Relaxed point defects in Er20Ru5Pt54Rh (I4)

Each is one defect in a periodic cell, named by the atoms that it adds and removes. Nearby atoms may have rearranged, and its site needn't be the most stable one. Unless it was free, the lattice is the bulk crystal's, which may come from another functional.

One interstitial C atom (CEr20Pt54RhRu5), relaxed in r2SCAN with the lattice free:
81
Lattice="-6.4296 -6.4295 8.1213 -6.4296 6.4295 -8.1213 0 -25.7182 16.2426" pbc="T T T"
Pt -5.788 1.923 -4.059
Er -6.429 -0.001 -2.022
Er -10.27 1.286 -2.046
Pt -3.827 1.283 -2.02
Pt -5.793 -4.502 0.004
Pt -3.205 -3.181 -0.005
Pt -7.087 -1.927 -0.003
Ru -10.934 -0.649 0.013
Pt -4.471 -0.642 0.001
Rh -6.429 -6.431 2.028
Pt -10.287 -5.15 2.022
Er -3.872 -5.149 2.019
Er -7.71 -3.874 2.019
Pt -1.289 -3.824 2.017
Er -11.579 -2.581 2.034
Pt -5.147 -2.573 2.022
Pt -5.786 -10.939 4.049
Pt -7.074 -8.36 4.047
Pt -10.937 -7.074 4.049
Pt -4.5 -7.076 4.047
Pt -8.358 -5.785 4.047
Pt -1.92 -5.788 4.049
Pt -5.783 -4.502 4.047
Pt -9.647 -3.216 4.057
Pt -3.214 -3.213 4.057
Pt -6.429 -6.431 6.03
Er -6.429 -12.86 6.099
Er -10.289 -11.571 6.096
Pt -3.86 -11.58 6.094
Pt -7.713 -10.258 6.101
Er -1.288 -10.291 6.096
Pt -11.577 -8.999 6.094
Er -5.141 -9.02 6.076
Er -9.017 -7.718 6.076
Pt -2.601 -7.715 6.101
Ru -5.781 -17.365 8.134
Pt -9.609 -16.084 8.116
Pt -7.069 -14.818 8.123
Pt -10.929 -13.496 8.126
Pt -4.503 -13.519 8.118
Pt -8.354 -12.202 8.118
Pt -1.928 -12.225 8.126
Pt -5.788 -10.903 8.123
Pt -3.249 -9.637 8.116
Ru -7.077 -8.355 8.134
C -6.429 -19.29 8.241
Pt -10.251 -18 10.138
Pt -1.28 -16.719 10.144
Pt -5.139 -15.468 10.138
Er -11.577 -15.417 10.14
Pt -9 -14.142 10.144
Er -2.556 -14.142 10.14
Er -6.429 -12.86 10.138
Ru -6.429 -19.29 10.215
Er -3.849 -18.01 10.156
Er -7.708 -16.711 10.156
Pt -7.076 -21.218 12.164
Pt -10.934 -19.93 12.183
Pt -4.501 -19.937 12.164
Pt -8.356 -18.643 12.164
Pt -1.923 -18.65 12.183
Pt -5.781 -17.362 12.164
Pt -9.64 -16.075 12.179
Pt -3.214 -16.079 12.179
Pt -7.069 -14.784 12.183
Pt -7.71 -23.151 14.215
Er -1.286 -23.131 14.197
Pt -11.574 -21.892 14.222
Er -5.14 -21.859 14.217
Er -8.998 -20.579 14.217
Pt -2.567 -20.571 14.215
Pt -6.429 -19.29 14.208
Pt -8.386 -25.079 16.244
Pt -5.77 -23.794 16.24
Pt -9.652 -22.539 16.238
Pt -7.064 -21.219 16.247
Ru -1.924 -25.071 16.255
Pt -9.036 -27.01 18.259
Er -2.578 -26.999 18.277
Er -6.429 -25.72 18.259
Pt -7.071 -27.641 20.291
